Relaxed crystal structures

GaVO4 (I41md), relaxed in r2SCAN+U:
{"group": "I4_1md", "cell": {"a": 6.387, "c": 5.784}, "sites": [["V", "4a", 0, 0, 0.021], ["Ga", "4a", 0, 0, 0.5118], ["O", "8b", 0, 0.306, 0.0219], ["O", "8b", 0, 0.3035, 0.4911]]}

Ta3V5O20 (P4), relaxed in r2SCAN+U:
{"group": "P4", "cell": {"a": 6.637, "c": 8.069}, "sites": [["V", "1a", 0, 0, 0.84], ["V", "2c", 0, 0.5, -0.0174], ["V", "2c", 0, 0.5, 0.492], ["Ta", "1a", 0, 0, 0.3326], ["Ta", "1b", 0.5, 0.5, 0.1387], ["Ta", "1b", 0.5, 0.5, 0.6394], ["O", "1a", 0, 0, 0.6395], ["O", "1a", 0, 0, 0.1146], ["O", "1b", 0.5, 0.5, 0.3635], ["O", "1b", 0.5, 0.5, 0.8628], ["O", "4d", 0.0315, 0.2825, 0.8709], ["O", "4d", 0.2061, 0.5343, 0.1059], ["O", "4d", 0.0448, 0.2904, 0.3755], ["O", "4d", 0.2066, 0.5448, 0.6109]]}

Nb3V5O20 (P4), relaxed in r2SCAN+U:
{"group": "P4", "cell": {"a": 6.601, "c": 8.296}, "sites": [["V", "1a", 0, 0, 0.838], ["V", "2c", 0, 0.5, 0.9829], ["V", "2c", 0, 0.5, 0.4915], ["Nb", "1a", 0, 0, 0.3288], ["Nb", "1b", 0.5, 0.5, 0.1451], ["Nb", "1b", 0.5, 0.5, 0.6462], ["O", "1a", 0, 0, 0.645], ["O", "1a", 0, 0, 0.1199], ["O", "1b", 0.5, 0.5, 0.3579], ["O", "1b", 0.5, 0.5, 0.858], ["O", "4d", 0.0324, 0.2824, 0.8729], ["O", "4d", 0.2058, 0.5355, 0.1038], ["O", "4d", 0.0468, 0.2913, 0.3763], ["O", "4d", 0.2064, 0.5469, 0.6085]]}

V2Mo2O11 (C2/m), relaxed in r2SCAN+U:
{"group": "C2/m", "cell": {"a": 30.439, "b": 3.488, "c": 3.917, "beta": 89.22}, "sites": [["V", "4i", 0.0574, 0, 0.0403], ["Mo", "4i", 0.1975, 0, 0.9349], ["O", "2a", 0, 0, 0], ["O", "4i", 0.1428, 0, -0.0164], ["O", "4i", 0.2808, 0, -0.0159], ["O", "4i", 0.0712, 0.5, -0.0566], ["O", "4i", 0.0643, 0, 0.4453], ["O", "4i", 0.2046, 0, 0.4909]]}

Nb3V5O20 (P4), relaxed in r2SCAN:
{"group": "P4", "cell": {"a": 6.6, "c": 8.298}, "sites": [["V", "1a", 0, 0, 0.838], ["V", "2c", 0, 0.5, 0.9828], ["V", "2c", 0, 0.5, 0.4916], ["Nb", "1a", 0, 0, 0.329], ["Nb", "1b", 0.5, 0.5, 0.1451], ["Nb", "1b", 0.5, 0.5, 0.6463], ["O", "1a", 0, 0, 0.6451], ["O", "1a", 0, 0, 0.1202], ["O", "1b", 0.5, 0.5, 0.3578], ["O", "1b", 0.5, 0.5, 0.858], ["O", "4d", 0.0317, 0.2824, 0.8729], ["O", "4d", 0.2057, 0.5349, 0.1037], ["O", "4d", 0.0465, 0.2915, 0.3764], ["O", "4d", 0.2063, 0.5466, 0.6085]]}

Nb3V5O20 (P4/n), relaxed in r2SCAN+U:
{"group": "P4/n", "origin": 2, "cell": {"a": 6.587, "c": 16.656}, "sites": [["V", "2c", 0.25, 0.25, 0.9257], ["V", "2a", 0.25, 0.75, 0], ["V", "4f", 0.25, 0.75, 0.2487], ["V", "2b", 0.25, 0.75, 0.5], ["Nb", "2c", 0.25, 0.25, 0.1704], ["Nb", "2c", 0.25, 0.25, 0.4211], ["Nb", "2c", 0.25, 0.25, 0.6699], ["O", "2c", 0.25, 0.25, 0.8292], ["O", "2c", 0.25, 0.25, 0.0661], ["O", "2c", 0.25, 0.25, 0.3159], ["O", "2c", 0.25, 0.25, 0.5648], ["O", "8g", 0.2721, 0.5336, 0.9434], ["O", "8g", 0.2979, 0.5442, 0.1907], ["O", "8g", 0.3, 0.5438, 0.4415], ["O", "8g", 0.2987, 0.5408, 0.6935]]}

Nb3V5O20 (P1), relaxed in r2SCAN+U:
{"group": "P1", "cell": {"a": 11.761, "b": 5.488, "c": 6.863, "alpha": 90.42, "beta": 90.24, "gamma": 89.76}, "sites": [["V", "1a", 0.05, 0.217, 0.359], ["Nb", "1a", 0.9387, 0.7119, 0.6628], ["Nb", "1a", 0.5526, 0.2794, 0.1599], ["Nb", "1a", 0.4312, 0.7771, 0.8525], ["V", "1a", 0.3322, 0.2795, 0.5329], ["V", "1a", 0.8444, 0.2276, 0.9857], ["V", "1a", 0.6488, 0.7865, 0.4761], ["V", "1a", 0.1457, 0.7457, 0.0418], ["O", "1a", -0.0084, 0.031, 0.5167], ["O", "1a", 0.0017, 0.5112, 0.4805], ["O", "1a", 0.5029, -0.0203, 0.0314], ["O", "1a", 0.4857, 0.4772, -0.0259], ["O", "1a", 0.1895, 0.2476, 0.4704], ["O", "1a", 0.7006, 0.2541, 0.0321], ["O", "1a", 0.792, 0.7581, 0.5331], ["O", "1a", 0.2912, 0.7658, 0.9978], ["O", "1a", 0.4141, 0.27, 0.3276], ["O", "1a", 0.9186, 0.2521, 0.1965], ["O", "1a", 0.5686, 0.7611, 0.6809], ["O", "1a", 0.0777, 0.7536, 0.8179], ["O", "1a", 0.1035, -0.0061, 0.1824], ["O", "1a", 0.1177, 0.4898, 0.1492], ["O", "1a", 0.6253, 0.0591, 0.3763], ["O", "1a", 0.6103, 0.561, 0.3166], ["O", "1a", 0.8713, -0.0368, 0.8757], ["O", "1a", 0.8833, 0.4606, 0.8289], ["O", "1a", 0.3723, 0.0492, 0.6851], ["O", "1a", 0.3517, 0.5474, 0.6448]]}

Nb3V5O20 (P1), relaxed in r2SCAN+U:
{"group": "P1", "cell": {"a": 7.764, "b": 7.619, "c": 7.724, "alpha": 89.54, "beta": 120.51, "gamma": 90.93}, "sites": [["V", "1a", 0, 0.232, 0], ["Nb", "1a", -0.0056, 0.7578, 0.4932], ["Nb", "1a", 0.4933, 0.7323, -0.0054], ["Nb", "1a", 0.5013, 0.2605, 0.5016], ["V", "1a", 0.2067, 0.3578, 0.7186], ["V", "1a", 0.2074, 0.6215, 0.2071], ["V", "1a", 0.7175, 0.8703, 0.7234], ["V", "1a", 0.7207, 0.1321, 0.214], ["O", "1a", 0.0447, 0.4755, 0.0311], ["O", "1a", 0.0372, 0.4977, 0.5441], ["O", "1a", 0.5504, 0.9918, 0.0361], ["O", "1a", 0.5397, 0.0005, 0.5407], ["O", "1a", 0.0973, 0.2299, 0.8205], ["O", "1a", 0.0909, 0.7449, 0.2996], ["O", "1a", 0.6149, 0.7316, 0.8221], ["O", "1a", 0.6059, 0.253, 0.3126], ["O", "1a", 0.2007, 0.1771, 0.2022], ["O", "1a", 0.2261, 0.8098, 0.7124], ["O", "1a", 0.7105, 0.6796, 0.2263], ["O", "1a", 0.7199, 0.3155, 0.7219], ["O", "1a", 0.3135, 0.242, 0.6094], ["O", "1a", 0.3082, 0.7536, 0.102], ["O", "1a", 0.8306, 0.7513, 0.6251], ["O", "1a", 0.8309, 0.2547, 0.1108], ["O", "1a", 0.3863, 0.4889, 0.9023], ["O", "1a", 0.3893, 0.4988, 0.3945], ["O", "1a", 0.887, 1.0076, 0.9056], ["O", "1a", 0.8968, 0.0013, 0.3977]]}

Ta3V5O20 (P1), relaxed in r2SCAN+U:
{"group": "P1", "cell": {"a": 11.763, "b": 5.472, "c": 6.86, "alpha": 90.46, "beta": 90.08, "gamma": 89.77}, "sites": [["V", "1a", 0.05, 0.217, 0.359], ["Ta", "1a", 0.9399, 0.7132, 0.6632], ["Ta", "1a", 0.554, 0.2564, 0.1581], ["Ta", "1a", 0.4315, 0.7539, 0.8483], ["V", "1a", 0.3331, 0.2632, 0.5302], ["V", "1a", 0.8455, 0.2216, 0.9813], ["V", "1a", 0.6503, 0.7703, 0.4718], ["V", "1a", 0.1465, 0.7396, 0.0403], ["O", "1a", 0.9918, 0.0181, 0.5117], ["O", "1a", 0.003, 0.4975, 0.4786], ["O", "1a", 0.5046, 0.9686, 0.0245], ["O", "1a", 0.4868, 0.4662, 0.9738], ["O", "1a", 0.1908, 0.2321, 0.4669], ["O", "1a", 0.7022, 0.2455, 0.0268], ["O", "1a", 0.7931, 0.7416, 0.5292], ["O", "1a", 0.2922, 0.7575, 0.9964], ["O", "1a", 0.4158, 0.2553, 0.3255], ["O", "1a", 0.9181, 0.2414, 0.1922], ["O", "1a", 0.569, 0.7476, 0.6757], ["O", "1a", 0.0796, 0.7428, 0.8134], ["O", "1a", 0.1039, 0.9891, 0.175], ["O", "1a", 0.1176, 0.4835, 0.1499], ["O", "1a", 0.6274, 0.0456, 0.37], ["O", "1a", 0.612, 0.5458, 0.3138], ["O", "1a", 0.8732, 0.9554, 0.8663], ["O", "1a", 0.8846, 0.4567, 0.8287], ["O", "1a", 0.3726, 0.0338, 0.6806], ["O", "1a", 0.3525, 0.5337, 0.644]]}

Ta3V5O20 (P1), relaxed in r2SCAN+U:
{"group": "P1", "cell": {"a": 11.752, "b": 5.484, "c": 6.981, "alpha": 90.17, "beta": 92.92, "gamma": 89.89}, "sites": [["V", "1a", 0.052, 0.222, 0.36], ["Ta", "1a", 0.9506, 0.7184, 0.6641], ["Ta", "1a", 0.5535, 0.2393, 0.8524], ["Ta", "1a", 0.4463, 0.7408, 0.1627], ["V", "1a", 0.1488, 0.7504, 0.0563], ["V", "1a", 0.8525, 0.232, 0.9708], ["V", "1a", 0.6544, 0.7282, 0.5534], ["V", "1a", 0.3437, 0.2319, 0.4636], ["O", "1a", 1.0033, 0.0066, 0.5026], ["O", "1a", 0.003, 0.4874, 0.4924], ["O", "1a", 0.4923, 0.0266, 1.032], ["O", "1a", 0.5104, 0.5262, -0.0135], ["O", "1a", 0.1962, 0.25, 0.4716], ["O", "1a", 0.7992, 0.7555, 0.5313], ["O", "1a", 0.707, 0.2337, 0.9868], ["O", "1a", 0.2956, 0.7412, 0.0384], ["O", "1a", 0.0901, 0.7466, 0.8202], ["O", "1a", 0.919, 0.2396, 0.1934], ["O", "1a", 0.5874, 0.7445, 0.3312], ["O", "1a", 0.411, 0.2493, 0.6888], ["O", "1a", 0.1113, 0.0115, 0.1739], ["O", "1a", 0.1084, 0.5069, 0.1678], ["O", "1a", 0.891, 0.983, 0.8511], ["O", "1a", 0.8901, 0.4837, 0.8395], ["O", "1a", 0.6063, -0.0432, 0.6919], ["O", "1a", 0.6257, 0.4564, 0.6526], ["O", "1a", 0.3775, -0.038, 0.3681], ["O", "1a", 0.393, 0.4588, 0.3276]]}

Ta3V5O20 (P1), relaxed in r2SCAN+U:
{"group": "P1", "cell": {"a": 7.733, "b": 7.693, "c": 7.716, "alpha": 89.52, "beta": 121.69, "gamma": 90.86}, "sites": [["V", "1a", 0, 0.232, 0], ["Ta", "1a", 0.9756, 0.7468, 0.478], ["Ta", "1a", 0.4756, 0.7417, 0.9785], ["Ta", "1a", 0.5029, 0.2579, 0.5037], ["V", "1a", 0.2114, 0.3575, 0.7231], ["V", "1a", 0.2136, 0.6195, 0.2135], ["V", "1a", 0.7224, 0.87, 0.7288], ["V", "1a", 0.7241, 0.1308, 0.2183], ["O", "1a", 0.0482, 0.4753, 0.0366], ["O", "1a", 0.0336, 0.4941, 0.5447], ["O", "1a", 0.547, 0.994, 0.0353], ["O", "1a", 0.541, 0.0009, 0.5447], ["O", "1a", 0.1072, 0.2308, 0.8288], ["O", "1a", 0.098, 0.7396, 0.308], ["O", "1a", 0.6204, 0.7351, 0.8287], ["O", "1a", 0.612, 0.2496, 0.3203], ["O", "1a", 0.2091, 0.183, 0.211], ["O", "1a", 0.2254, 0.8027, 0.7157], ["O", "1a", 0.7114, 0.6851, 0.228], ["O", "1a", 0.7323, 0.3087, 0.7338], ["O", "1a", 0.3194, 0.2439, 0.6142], ["O", "1a", 0.3112, 0.7529, 0.1078], ["O", "1a", 0.832, 0.7501, 0.6293], ["O", "1a", 0.8356, 0.2514, 0.1173], ["O", "1a", 0.3907, 0.4924, 0.9054], ["O", "1a", 0.401, 0.4964, 0.4031], ["O", "1a", 0.8978, 0.0062, 0.9137], ["O", "1a", 0.9003, -0.004, 0.4006]]}
